Relaxed surfaces of LaSiO2N (C2/c)

Miller indices refer to the conventional cell with roughly a = 12.6 Å, b = 7.3 Å, c = 10.4 Å, beta = 113.2°. A slab's termination, or an adsorbate's site, needn't be the most stable one. Unless it was free, the lattice is the bulk crystal's, which may come from another functional.

A (110) slab (24 La, 24 N, 48 O and 24 Si atoms), relaxed in r2SCAN:
120
Lattice="10.3617 0 0 5.0409 13.7557 0 0 0 28.0597" pbc="T T F"
O 3.801 7.778 7.907
O 1.269 0.402 8.046
La 3.728 10.097 7.987
O 6.497 6.806 8.491
O 9.048 13.64 8.6
Si 2.606 0.731 8.898
Si 5.142 7.608 8.863
N 5.66 9.266 8.919
O 9.762 10.477 8.915
La 5.525 1.821 9
N 3.198 2.325 9.018
O 7.306 3.66 9.007
La 8.104 8.656 9.009
O 12.43 9.762 9.364
O 9.978 2.722 9.707
La 10.135 0.282 9.808
Si 10.861 9.783 9.899
O 4.652 11.446 9.902
N 7.769 1.274 10.045
Si 8.385 2.891 9.982
La 12.524 6.846 9.989
N 10.358 8.15 9.996
O 2.298 4.649 10.336
Si 5.697 10.233 10.347
Si 3.183 3.267 10.408
N 4.577 7.013 10.35
N 2.111 0.105 10.468
O 7.3 10.457 10.598
La 9.022 12.294 10.627
O 4.815 3.537 10.691
La 6.499 5.297 10.656
O 8.092 7.242 11.014
O 5.548 0.331 11.139
N 8.32 3.808 11.439
Si 9.675 7.484 11.428
N 10.9 10.641 11.361
Si 7.141 0.606 11.475
N 5.065 9.481 11.728
N 2.601 2.524 11.84
O 10.648 6.22 11.786
Si 4.504 7.861 11.83
Si 2.011 0.934 11.937
O 13.13 13.085 11.899
La 10.796 3.794 11.969
La 13.294 10.773 12.07
O 13.247 7.929 12.179
O 0.396 1.036 12.304
N 7.169 1.614 12.849
N 9.673 8.493 12.788
Si 10.271 10.083 12.845
Si 7.749 3.217 12.918
O 5.479 7.114 12.902
O 2.966 0.168 13.028
La 7.215 9.026 13.144
La 4.714 2.125 13.16
O 6.461 4.146 13.326
O 9.004 11.022 13.284
O 9.043 3.155 13.941
O 11.571 10.082 13.87
La 9.11 0.534 14.027
La 11.613 7.309 14.032
O 11.681 4.687 14.119
O 14.194 11.516 14.19
O 3.901 3.696 14.734
O 6.399 10.576 14.775
La 5.647 5.717 14.899
La 8.188 12.572 14.916
O 7.396 7.674 15.032
Si 2.613 4.625 15.142
O 4.883 0.728 15.158
N 3.193 6.229 15.21
Si 5.131 11.515 15.214
N 5.729 13.105 15.271
O 9.965 6.807 15.756
O 12.518 13.669 15.88
La 12.47 10.825 15.989
La 9.927 4.048 16.091
Si 8.351 6.908 16.122
N 7.761 5.319 16.22
O 12.634 8.513 16.161
Si 10.898 13.737 16.23
O 10.075 1.622 16.274
N 10.338 12.117 16.332
Si 0.686 0.358 16.631
N 2.042 4.035 16.621
Si 3.221 7.236 16.585
N 4.502 10.957 16.699
O 4.814 7.511 16.921
O 2.27 0.601 17.046
La 3.862 2.545 17.403
O 5.547 4.305 17.368
La 6.38 9.303 17.432
O 8.102 11.141 17.462
N 8.251 7.737 17.591
N 5.785 0.829 17.71
O 8.064 3.193 17.724
Si 7.178 4.575 17.651
Si 9.706 11.365 17.712
N 2.592 6.568 18.014
La 8.199 0.996 18.071
Si 1.977 4.951 18.077
N 5.045 13.448 18.063
O 10.75 10.152 18.158
Si 4.542 11.815 18.161
La 10.588 7.56 18.252
O 10.746 5.12 18.353
O 13.334 11.836 18.696
N 7.164 5.517 19.042
O 3.056 4.183 19.052
La 4.836 6.022 19.059
O 5.64 11.121 19.145
N 9.743 12.332 19.14
La 7.298 12.942 19.051
Si 5.22 0.234 19.196
Si 7.756 7.111 19.162
O 6.355 7.958 19.46
O 3.864 1.036 19.568
O 9.093 7.441 20.014
La 11.675 11.501 20.073
O 6.561 0.064 20.153

A (10-1) slab (18 La, 18 N, 36 O and 18 Si atoms), relaxed in r2SCAN:
90
Lattice="7.3442 0 0 0 12.7903 0 0 0 30.331" pbc="T T F"
O 1.007 2.881 7.983
O 2.665 9.276 7.983
La 2.003 4.688 9.014
La 1.669 11.083 9.014
Si 0.324 2.14 9.252
Si 3.348 8.535 9.252
N 5.978 2.083 9.391
N 5.038 8.478 9.391
O 0.779 0.565 9.599
O 4.116 4.21 9.635
O 2.893 6.96 9.599
O 6.9 10.605 9.635
Si 5.052 3.074 10.385
Si 5.964 9.469 10.385
La 5.316 6.341 10.541
La 5.7 12.736 10.541
N 1.068 3.056 10.552
N 2.604 9.451 10.552
O 0.661 5.622 11.06
O 3.011 12.017 11.06
O 4.2 2.012 11.347
O 6.817 8.407 11.347
N 5.907 4.044 11.512
N 5.109 10.439 11.512
Si 0.252 4.105 11.609
Si 3.42 10.5 11.609
La 2.012 1.267 11.922
La 1.66 7.663 11.922
O 6.686 0.566 12.532
O 4.331 6.961 12.532
O 0.648 3.665 13.136
O 3.024 10.06 13.136
La 5.422 2.843 13.634
La 5.594 9.238 13.634
Si 7.103 0.019 14.03
Si 3.913 6.414 14.03
N 1.456 0.073 14.075
N 2.216 6.468 14.075
O 3.217 2.067 14.235
O 0.455 8.462 14.235
O 4.349 4.868 14.399
O 6.667 11.264 14.399
Si 2.369 1.007 15.165
N 6.311 1.007 15.165
La 1.836 4.205 15.165
Si 1.303 7.402 15.165
N 4.705 7.402 15.165
La 1.836 10.6 15.165
O 6.667 3.541 15.932
O 4.349 9.936 15.932
O 0.455 6.342 16.096
O 3.217 12.737 16.096
N 1.456 1.941 16.256
Si 7.103 1.995 16.301
N 2.216 8.336 16.256
Si 3.913 8.39 16.301
La 5.594 5.566 16.697
La 5.422 11.961 16.697
O 3.024 4.744 17.195
O 0.648 11.139 17.195
O 6.686 1.448 17.799
O 4.331 7.843 17.799
La 2.012 0.747 18.409
La 1.66 7.142 18.409
Si 3.42 4.304 18.722
Si 0.252 10.699 18.722
N 5.109 4.366 18.819
N 5.907 10.761 18.819
O 4.2 0.002 18.984
O 6.817 6.397 18.984
O 3.011 2.788 19.271
O 0.661 9.183 19.271
La 5.7 2.068 19.79
N 2.604 5.353 19.779
La 5.316 8.463 19.79
N 1.068 11.749 19.779
Si 5.964 5.335 19.946
Si 5.052 11.73 19.946
O 0.779 1.449 20.732
O 6.9 4.199 20.696
O 2.893 7.844 20.732
O 4.116 10.594 20.696
N 5.038 6.327 20.94
N 5.978 12.722 20.94
Si 3.348 6.269 21.079
Si 0.324 12.664 21.079
La 1.669 3.721 21.317
La 2.003 10.116 21.317
O 2.665 5.528 22.348
O 1.007 11.923 22.348

A (11-1) slab (12 La, 12 N, 24 O and 12 Si atoms), relaxed in r2SCAN with the first 28 atoms held:
60
Lattice="7.3251 0 0 0.0781 10.43 0 0 0 28.6795" pbc="T T F"
O 2.302 4.371 11.828
N 3.334 7.94 11.794
Si 1.636 8.003 11.843
O 1.237 9.596 11.953
N 6.551 3.014 12.434
Si 3.145 3.081 12.397
O 2.298 1.783 12.969
O 1.179 7.017 13.08
La 0.096 0.84 13.336
La 3.705 6.121 13.482
O 4.869 10.391 13.613
N 4.065 3.635 13.722
Si 5.768 3.634 13.815
O 6.2 5.227 13.896
O 4.846 7.817 14.784
Si 5.278 9.41 14.865
N 6.981 9.408 14.957
O 6.177 2.652 15.067
La 7.342 6.922 15.198
La 3.547 1.773 15.343
O 2.543 6.026 15.599
O 1.345 0.83 15.71
N 4.495 10.03 16.245
Si 0.576 9.962 16.283
O 2.485 3.447 16.726
Si 2.086 5.041 16.837
N 0.387 5.103 16.885
O 1.419 8.672 16.851
O 0.945 7.923 7.996
Si 1.657 6.87 9.01
O 1.362 5.24 9.051
N 3.359 6.87 9.132
La 7.241 9.331 9.514
La 3.671 4.538 9.583
O 6.071 3.536 9.832
O 5.166 8.743 10.135
Si 4.24 7.416 10.444
N 0.856 7.421 10.472
O 6.187 0.875 10.847
Si 5.742 2.461 11.007
O 5.053 6.069 10.987
N 4.02 2.438 11.083
La 7.362 5.154 11.211
La 3.863 10.393 11.575
La 7.183 2.651 17.105
La 3.685 7.889 17.468
N 6.948 0.176 17.596
Si 5.226 0.153 17.672
O 5.993 6.974 17.692
O 4.781 1.738 17.832
N 2.866 5.622 18.207
Si 6.807 5.627 18.236
O 5.881 4.301 18.544
O 4.975 9.508 18.848
La 7.376 8.505 19.096
La 3.806 3.713 19.166
N 0.363 6.173 19.547
O 2.359 7.803 19.629
Si 2.065 6.173 19.669
O 2.776 5.12 20.684

A (100) slab (12 La, 12 N, 24 O and 12 Si atoms), relaxed in r2SCAN:
60
Lattice="7.3442 0 0 0 10.3617 0 0 0 27.271" pbc="T T F"
La 1.49 9.092 8.024
O 0.999 4.971 8.234
O 6.716 10.003 8.15
N 1.453 0.649 9.326
Si 0.228 5.861 9.332
O 0.646 7.51 9.261
Si 7.061 0.745 9.362
O 6.685 2.304 9.38
N 5.886 5.958 9.439
La 1.805 3.309 9.694
La 5.471 8.274 9.926
O 3.177 9.148 9.897
O 3.98 4.022 10.332
Si 2.387 0.061 10.64
N 6.333 0.053 10.744
Si 4.97 5.269 10.692
N 0.989 5.345 10.793
O 3.242 1.295 11.254
O 4.168 6.6 11.328
La 5.395 2.286 11.593
La 1.948 7.328 11.845
N 1.495 9.784 11.939
N 5.894 4.69 12.031
Si 0.242 4.649 12.146
Si 7.141 9.804 12.101
O 0.73 3.076 12.171
O 6.649 8.233 12.23
O 6.791 0.444 13.352
O 0.666 5.621 13.416
La 1.864 1.437 13.578
La 5.536 6.544 13.693
O 4.338 2.361 13.855
O 3.119 7.537 13.919
O 2.977 10.11 15.041
Si 3.914 3.332 15.125
O 4.402 4.905 15.1
N 2.222 3.292 15.24
Si 3.469 8.539 15.17
N 5.167 8.559 15.332
La 5.62 0.654 15.426
La 1.723 5.695 15.678
O 0.496 1.382 15.943
O 6.914 6.686 16.017
N 4.661 2.637 16.478
N 2.661 7.928 16.527
Si 1.298 2.712 16.579
Si 6.059 7.921 16.631
O 0.308 3.959 16.939
La 1.799 10.069 17.345
O 6.849 9.195 17.374
La 5.477 4.672 17.577
N 2.214 2.024 17.832
Si 3.9 2.12 17.939
O 3.012 5.677 17.891
Si 3.389 7.237 17.909
N 5.125 7.332 17.945
O 4.318 0.471 18.01
O 4.671 3.01 19.037
O 3.044 8.34 19.121
La 5.162 9.251 19.247

A (101) slab (24 La, 24 N, 48 O and 24 Si atoms), relaxed in r2SCAN:
120
Lattice="7.3442 0 0 0 19.3008 0 0 0 29.6276" pbc="T T F"
O 1.071 1.969 7.885
O 2.601 11.62 7.885
La 1.593 9.619 8.223
La 2.079 19.269 8.223
O 4.088 0.184 8.914
O 6.929 9.834 8.914
Si 0.358 2.124 9.343
Si 3.314 11.774 9.343
N 6.025 2.084 9.491
N 4.991 11.734 9.491
O 2.561 7.835 9.855
O 1.112 17.485 9.855
Si 5.144 0.723 10.034
Si 5.872 10.374 10.034
N 1.118 0.792 10.166
O 0.837 3.459 10.214
N 2.554 10.443 10.166
O 2.835 13.109 10.214
La 1.677 5.639 10.345
La 1.995 15.29 10.345
Si 3.305 9.018 10.773
N 4.974 9.132 10.765
Si 0.367 18.668 10.773
N 6.042 18.782 10.765
O 6.76 5.945 10.979
O 4.257 15.595 10.979
La 5.59 3.617 11.273
La 5.427 13.268 11.273
O 4.294 1.385 11.356
O 6.722 11.036 11.356
O 3.271 4.296 11.934
O 0.402 13.947 11.934
La 2.07 1.771 12.196
La 1.602 11.421 12.196
O 2.869 9.016 12.384
O 0.803 18.667 12.384
N 1.442 6.077 12.629
Si 7.064 6.123 12.583
N 2.23 15.727 12.629
Si 3.953 15.773 12.583
O 6.736 2.165 13.094
La 5.422 9.6 13.124
O 4.281 11.815 13.094
La 5.595 19.25 13.124
Si 2.427 4.825 13.268
N 6.364 4.779 13.348
N 4.653 14.429 13.348
Si 1.245 14.476 13.268
O 6.608 7.455 13.409
O 4.408 17.105 13.409
N 1.557 3.527 13.911
N 2.115 13.177 13.911
O 3.141 0.628 14.013
Si 7.205 3.451 14.016
O 0.531 10.279 14.013
Si 3.811 13.102 14.016
La 1.9 7.904 14.256
La 1.772 17.554 14.256
O 3.263 5.504 14.496
O 0.409 15.155 14.496
O 4.081 8.271 15.131
O 6.935 17.921 15.131
La 5.444 5.871 15.372
La 5.572 15.522 15.372
Si 3.533 0.673 15.612
O 6.813 3.496 15.615
Si 0.139 10.324 15.612
O 4.203 13.147 15.615
N 5.229 0.598 15.716
N 5.787 10.248 15.716
O 0.736 6.32 16.219
O 2.936 15.971 16.219
N 0.98 8.996 16.28
N 2.692 18.647 16.28
Si 4.918 8.95 16.36
Si 6.099 18.6 16.36
O 3.064 1.96 16.534
La 1.922 4.175 16.504
O 0.609 11.61 16.534
La 1.75 13.826 16.504
Si 0.281 7.653 17.045
N 5.902 7.698 16.998
Si 3.392 17.303 17.045
N 5.114 17.349 16.998
O 4.475 4.759 17.244
O 6.542 14.409 17.244
La 5.743 2.354 17.432
La 5.274 12.004 17.432
O 4.074 9.479 17.693
O 6.943 19.129 17.693
O 0.622 2.739 18.272
O 3.05 12.39 18.272
La 1.918 0.507 18.354
La 1.754 10.158 18.354
O 0.585 7.83 18.649
O 3.088 17.481 18.649
N 2.37 4.643 18.862
Si 4.039 4.757 18.855
N 1.302 14.294 18.862
Si 6.977 14.408 18.855
La 5.667 8.136 19.283
La 5.349 17.786 19.283
O 4.51 0.666 19.414
O 6.507 10.316 19.414
N 4.79 3.332 19.461
N 6.226 12.983 19.461
Si 1.472 3.401 19.594
Si 2.2 13.052 19.594
O 4.784 5.94 19.772
O 6.233 15.591 19.772
N 2.353 2.041 20.137
N 1.319 11.691 20.137
Si 4.03 2.001 20.284
Si 6.986 11.651 20.284
O 0.416 3.941 20.714
O 3.257 13.591 20.714
La 5.751 4.156 21.405
La 5.265 13.807 21.405
O 4.743 2.155 21.743
O 6.273 11.806 21.743

A (113) slab (24 La, 24 N, 48 O and 24 Si atoms), relaxed in r2SCAN:
120
Lattice="7.3251 0 0 0.1547 23.1702 0 0 0 25.5138" pbc="T T F"
N 6.872 8.096 7.66
Si 5.232 8.06 7.959
O 6.284 15.491 8.122
La 3.479 1.878 8.191
O 4.54 3.929 8.151
O 1.296 11.382 8.276
La 0.215 13.561 8.305
N 4.368 6.739 8.36
O 4.66 9.477 8.418
O 2.69 22.84 8.362
Si 0.22 6.819 8.501
N 0.54 17.773 8.753
O 1.232 2.243 8.895
Si 5.119 5.245 8.858
N 6.847 5.405 8.881
La 3.456 11.584 8.963
O 2.654 13.777 8.977
Si 2.166 17.789 8.952
La 0.405 22.972 9.054
O 6.332 21.09 9.181
Si 6.983 16.389 9.269
O 2.796 19.208 9.316
N 3.124 16.522 9.352
O 1.349 7.349 9.501
La 0.205 9.855 9.525
O 6.089 12.177 9.574
La 4.004 21.302 9.628
O 5.156 0.619 9.651
Si 2.405 15.095 9.914
N 0.696 15.173 9.982
Si 1.573 2.288 10.49
O 4.795 5.296 10.522
La 7.334 19.529 10.502
N 3.286 2.258 10.553
La 3.538 7.601 10.605
O 2.335 9.988 10.635
O 6.136 16.958 10.586
O 1.461 21.457 10.797
Si 4.332 0.991 11.023
N 0.904 0.867 11.164
Si 5.753 11.977 11.181
N 4.057 11.873 11.314
O 1.096 3.538 11.434
La 7.231 5.675 11.411
O 6.199 7.915 11.36
O 2.86 14.983 11.5
La 3.974 17.393 11.546
O 4.961 19.79 11.578
N 3.651 22.799 11.611
N 6.57 10.576 11.677
Si 1.956 22.702 11.737
Si 3.178 10.549 11.962
O 2.372 6.299 12.161
O 6.232 13.201 12.172
O 5.175 1.55 12.321
La 3.803 3.926 12.251
La 0.173 15.354 12.346
O 1.666 17.825 12.283
N 4.141 9.234 12.436
Si 5.849 9.175 12.361
N 7.177 19.711 13.078
O 5.988 4.224 13.193
O 2.327 11.119 13.231
La 3.82 13.591 13.168
Si 5.468 19.769 13.153
La 0.035 1.848 13.262
O 5.086 15.744 13.342
O 1.621 22.645 13.353
Si 0.815 18.395 13.552
Si 2.037 6.243 13.777
N 4.748 18.369 13.837
N 0.342 6.145 13.903
O 6.357 9.155 13.936
La 7.344 11.552 13.968
O 1.132 13.962 14.014
La 3.932 0.099 14.103
O 2.742 2.237 14.08
N 7.26 17.072 14.199
O 5.118 21.03 14.154
N 2.934 4.908 14.349
Si 5.565 16.967 14.332
Si 6.831 4.783 14.491
O 2.532 7.487 14.717
O 5.182 11.986 14.928
O 1.658 18.957 14.879
La 0.454 21.343 14.909
O 6.368 0.478 14.992
N 0.552 3.517 14.961
Si 2.264 3.486 15.024
La 3.984 9.415 15.012
N 3.297 13.771 15.532
Si 1.588 13.849 15.6
O 6.007 5.155 15.863
La 7.314 7.642 15.886
O 5.229 16.767 15.94
La 3.788 19.09 15.989
O 2.644 21.595 16.012
O 1.197 9.737 16.198
N 0.869 12.422 16.162
Si 4.335 12.555 16.244
O 4.986 7.854 16.333
La 3.588 5.972 16.46
O 1.338 15.168 16.537
N 4.317 0.369 16.633
O 2.605 3.532 16.619
Si 1.826 11.156 16.562
La 0.537 17.361 16.551
Si 6.044 0.529 16.656
N 3.453 11.172 16.76
Si 3.772 22.125 17.013
O 6.658 19.467 17.096
O 1.303 6.104 17.152
La 3.778 15.384 17.209
O 2.696 17.563 17.237
N 6.95 22.205 17.154
La 0.359 3.896 17.323
O 6.623 1.846 17.363
O 5.033 13.454 17.392
Si 6.086 20.885 17.555
N 4.446 20.849 17.854

A (111) slab (18 La, 18 N, 36 O and 18 Si atoms), relaxed in r2SCAN with the first 48 atoms held:
90
Lattice="7.3251 0 0 0.1164 12.7 0 0 0 31.9422" pbc="T T F"
Si 6.905 8.879 12.037
La 7.307 5.656 12.05
O 4.846 0.156 12.577
O 2.612 6.268 12.739
O 1.237 3.467 13.041
O 6.062 9.927 12.981
Si 2.203 7.812 13.122
N 0.5 7.898 13.085
La 3.741 4.273 13.593
La 3.799 10.623 13.593
N 6.981 0.649 14.1
Si 5.278 0.734 14.063
O 6.245 5.08 14.144
O 1.536 11.32 14.204
O 4.869 2.279 14.446
O 2.635 8.391 14.608
La 0.174 2.891 15.135
Si 0.693 12.367 15.148
N 4.612 12.429 15.195
La 0.14 9.135 15.254
Si 5.845 5.632 15.643
N 4.147 5.614 15.72
O 2.376 3.612 15.844
O 4.938 9.869 15.907
O 6.303 7.165 16.035
O 1.424 0.721 16.098
N 7.094 11.42 16.222
Si 5.396 11.401 16.299
N 6.629 4.604 16.748
La 3.776 7.898 16.688
La 3.626 1.442 16.807
Si 3.223 4.666 16.794
O 1.281 8.642 17.334
O 6.255 2.054 17.496
O 2.38 5.713 17.738
N 4.143 3.684 17.842
O 4.997 11.953 17.798
Si 5.847 3.599 17.879
La 0.059 0.06 18.35
La 0.117 6.41 18.35
Si 1.713 9.221 18.821
O 2.563 0.867 18.901
N 3.416 9.136 18.857
O 5.179 7.107 18.962
O 1.304 10.766 19.203
O 6.278 4.178 19.365
Si 4.336 8.154 19.906
La 3.934 11.378 19.892
O 0.897 4.554 7.991
La 7.191 2.813 8.718
N 3.402 4.808 9.347
Si 1.725 5.02 9.358
O 2.945 9.316 9.489
O 5.101 2.559 9.63
O 1.391 6.457 10.004
Si 4.234 3.802 10.388
N 0.868 3.875 10.417
La 3.79 7.247 10.362
La 3.621 0.68 10.704
Si 2.216 9.812 10.826
N 0.52 9.904 11.03
O 1.159 1.308 11.079
O 5.935 7.77 11.295
O 2.656 11.413 11.284
O 5.164 4.692 11.405
N 3.272 2.829 11.469
Si 1.576 2.854 11.553
N 2.966 8.868 12.05
La 0.267 11.963 12.074
La 3.576 4.918 19.917
N 0.924 8.177 19.912
N 0.548 1.299 20.464
Si 2.253 1.355 20.463
O 6.152 12.121 20.644
O 2.526 2.987 20.691
O 1.221 5.67 20.785
O 5.124 9.207 20.934
N 3.409 7.191 20.998
Si 1.693 7.226 21.107
La 0.114 3.411 21.317
La 7.368 10.04 21.352
N 2.974 0.281 21.538
O 2.446 10.393 21.573
Si 6.919 0.452 21.651
O 6.228 1.762 22.329
Si 2.293 11.868 22.537
O 1.336 7.924 22.558
N 0.607 12.049 22.599
La 3.399 9.032 23.005
O 3.065 11.136 23.789

A (101) slab (24 La, 24 N, 48 O and 24 Si atoms), relaxed in r2SCAN:
120
Lattice="7.3442 0 0 0 19.3008 0 0 0 27.4888" pbc="T T F"
O 6.645 9.251 7.936
O 4.371 18.902 7.936
N 5.928 1.953 8.348
La 5.353 7.347 8.322
N 5.088 11.603 8.348
La 5.664 16.997 8.322
O 4.252 5.231 8.528
O 6.764 14.882 8.528
Si 0.199 2.029 8.603
Si 3.473 11.679 8.603
O 0.725 3.518 8.887
O 2.913 7.704 8.921
O 2.947 13.168 8.887
O 0.759 17.354 8.921
Si 5.069 0.601 8.985
Si 5.947 10.252 8.985
N 1.187 0.829 9.102
N 2.485 10.479 9.102
La 2.093 5.53 9.175
La 1.579 15.181 9.175
O 6.749 6.207 9.828
Si 3.191 9.074 9.762
N 4.895 9.144 9.828
O 4.267 15.857 9.828
Si 0.481 18.725 9.762
N 6.121 18.795 9.828
La 5.379 3.826 9.938
La 5.637 13.477 9.938
O 4.221 1.294 10.247
O 6.796 10.945 10.247
O 3.238 4.14 10.983
O 0.435 13.79 10.983
La 2.094 1.73 11.23
La 1.579 11.38 11.23
O 2.706 9.086 11.342
O 0.966 18.736 11.342
Si 7.132 6.172 11.435
Si 3.884 15.822 11.435
N 1.496 6.073 11.509
N 2.177 15.723 11.509
O 6.719 2.132 11.987
O 4.297 11.782 11.987
N 6.345 4.812 12.096
N 4.671 14.462 12.096
La 5.544 0.029 12.155
Si 2.384 4.81 12.227
La 5.472 9.68 12.155
Si 1.288 14.461 12.227
O 6.685 7.48 12.328
O 4.331 17.13 12.328
Si 7.124 3.476 12.826
Si 3.893 13.127 12.826
N 1.478 3.538 12.863
N 2.194 13.189 12.863
O 3.033 0.567 13.063
O 0.64 10.218 13.063
La 1.872 7.89 13.238
La 1.8 17.541 13.238
O 3.227 5.467 13.473
O 0.445 15.117 13.473
O 4.117 8.308 14.016
O 6.899 17.959 14.016
La 5.472 5.885 14.25
La 5.544 15.535 14.25
O 6.705 3.557 14.426
O 4.312 13.208 14.426
N 5.15 0.586 14.626
N 5.866 10.237 14.626
Si 3.452 0.648 14.663
Si 0.221 10.299 14.663
O 0.659 6.295 15.161
O 3.013 15.946 15.161
La 1.872 4.095 15.334
Si 4.96 8.965 15.262
La 1.8 13.746 15.334
Si 6.057 18.615 15.262
N 0.999 8.963 15.393
N 2.673 18.613 15.393
O 3.047 1.993 15.501
O 0.625 11.643 15.501
N 5.849 7.702 15.979
N 5.168 17.352 15.979
O 4.638 4.689 16.147
Si 0.212 7.603 16.054
O 6.378 14.339 16.147
Si 3.46 17.254 16.054
La 5.766 2.395 16.258
La 5.251 12.045 16.258
O 4.107 9.635 16.506
O 6.91 19.285 16.506
O 0.549 2.83 17.242
O 3.123 12.481 17.242
La 1.707 0.298 17.551
La 1.965 9.949 17.551
N 2.449 4.631 17.661
Si 4.154 4.701 17.727
O 0.595 7.568 17.661
N 1.223 14.281 17.661
Si 6.863 14.351 17.727
O 3.077 17.219 17.661
La 5.252 8.245 18.314
La 5.765 17.895 18.314
N 4.859 3.296 18.387
N 6.157 12.946 18.387
Si 1.397 3.524 18.504
Si 2.275 13.174 18.504
O 4.397 0.607 18.601
O 4.431 6.071 18.568
O 6.619 10.257 18.601
O 6.585 15.722 18.568
Si 3.871 2.096 18.886
Si 7.145 11.746 18.886
O 3.092 8.544 18.961
O 0.58 18.194 18.961
N 2.256 2.172 19.141
N 1.416 11.823 19.141
La 1.992 6.428 19.167
La 1.68 16.079 19.167
O 0.699 4.524 19.553
O 2.973 14.174 19.553
